Relaxed structures: CsIrF6

A uniaxial stress strained CsIrF6 along [0001]. Positive strain is tensile. The atoms and the rest of the lattice relaxed, so that the only stress is the imposed one.

CsIrF6 (R-3m), spin-polarized, relaxed in r2SCAN (VASP):
{"group": "R-3m", "cell": {"a": 7.981, "c": 7.933}, "sites": [["Cs", "3a", 0, 0, 0], ["F", "18h", 0.1108, 0.5554, 0.3079], ["Ir", "3b", 0, 0, 0.5]]}

CsIrF6 (R-3m), -0.75% uniaxial strain along [0001], spin-polarized, relaxed in r2SCAN (VASP):
{"group": "R-3m", "cell": {"a": 7.988, "c": 7.872}, "sites": [["Cs", "3a", 0, 0, 0], ["F", "18h", 0.1109, 0.5554, 0.3088], ["Ir", "3b", 0, 0, 0.5]]}

CsIrF6 (R-3m), -0.75% uniaxial strain along [0001], spin-polarized, relaxed in PBEsol (VASP):
{"group": "R-3m", "cell": {"a": 8.007, "c": 7.868}, "sites": [["Cs", "3a", 0, 0, 0], ["F", "18h", 0.1109, 0.2219, 0.6419], ["Ir", "3b", 0, 0, 0.5]]}

CsIrF6 (R-3m), +0.75% uniaxial strain along [0001], spin-polarized, relaxed in r2SCAN (VASP):
{"group": "R-3m", "cell": {"a": 7.975, "c": 7.991}, "sites": [["Cs", "3a", 0, 0, 0], ["F", "18h", 0.1108, 0.5554, 0.307], ["Ir", "3b", 0, 0, 0.5]]}

CsIrF6 (R-3m), +0.75% uniaxial strain along [0001], spin-polarized, relaxed in PBEsol (VASP):
{"group": "R-3m", "cell": {"a": 7.989, "c": 7.987}, "sites": [["Cs", "3a", 0, 0, 0], ["F", "18h", 0.1111, 0.2221, 0.6401], ["Ir", "3b", 0, 0, 0.5]]}

CsIrF6 (R-3m), +1.5% uniaxial strain along [0001], spin-polarized, relaxed in r2SCAN (VASP):
{"group": "R-3m", "cell": {"a": 7.97, "c": 8.05}, "sites": [["Cs", "3a", 0, 0, 0], ["F", "18h", 0.1107, 0.5554, 0.3061], ["Ir", "3b", 0, 0, 0.5]]}

CsIrF6 (R-3m), +1.5% uniaxial strain along [0001], spin-polarized, relaxed in PBEsol (VASP):
{"group": "R-3m", "cell": {"a": 7.981, "c": 8.047}, "sites": [["Cs", "3a", 0, 0, 0], ["F", "18h", 0.1111, 0.5555, 0.3059], ["Ir", "3b", 0, 0, 0.5]]}

CsIrF6 (R-3m), +1.5% uniaxial strain along [0001], other dimensions held, spin-polarized, relaxed in r2SCAN (VASP):
{"group": "R-3m", "cell": {"a": 7.981, "c": 8.05}, "sites": [["Cs", "3a", 0, 0, 0], ["F", "18h", 0.111, 0.5555, 0.306], ["Ir", "3b", 0, 0, 0.5]]}

CsIrF6 (R-3m), +1.5% uniaxial strain along [0001], other dimensions held, spin-polarized, relaxed in PBEsol (VASP):
{"group": "R-3m", "cell": {"a": 7.998, "c": 8.047}, "sites": [["Cs", "3a", 0, 0, 0], ["F", "18h", 0.1109, 0.2219, 0.6392], ["Ir", "3b", 0, 0, 0.5]]}
